Relaxed structures from a DFT study of these cases:
- a (101) superlattice of rutile TiO2 and GeO2; 1 and 1 cation planes in turn, stress-free
- rutile GeO2; stress-free

They can include metastable forms, forms that only their symmetry keeps from distorting, and reference structures, such as a clean host or a free molecule. Many lattices were held, and may come from another functional. Learned potentials proposed many of the starting structures, and made any amorphous part.

A crystal, started in the rutile structure (GeTiO4), relaxed in PBEsol with the lattice free:
{"group": "P2_1/c", "cell": {"a": 5.381, "b": 4.493, "c": 5.353, "beta": 113.49}, "sites": [["Ge", "2c", 0, 0, 0.5], ["O", "4e", 0.1481, 0.2018, 0.8443], ["O", "4e", 0.3406, 0.6873, 0.1463], ["Ti", "2b", 0.5, 0, 0]]}

A crystal, started in the rutile structure (GeTiO4), relaxed in r2SCAN+rVV10 with the lattice free:
{"group": "P2_1/c", "cell": {"a": 5.367, "b": 4.481, "c": 5.34, "beta": 113.38}, "sites": [["Ge", "2c", 0, 0, 0.5], ["O", "4e", 0.1469, 0.2025, 0.8434], ["O", "4e", 0.3402, 0.6871, 0.145], ["Ti", "2b", 0.5, 0, 0]]}

A crystal, started in the rutile structure (GeTiO4), relaxed in LDA with the lattice free:
{"group": "P2_1/c", "cell": {"a": 5.339, "b": 4.452, "c": 5.306, "beta": 113.35}, "sites": [["Ge", "2c", 0, 0, 0.5], ["O", "4e", 0.1476, 0.2022, 0.8445], ["O", "4e", 0.3405, 0.6876, 0.1459], ["Ti", "2b", 0.5, 0, 0]]}
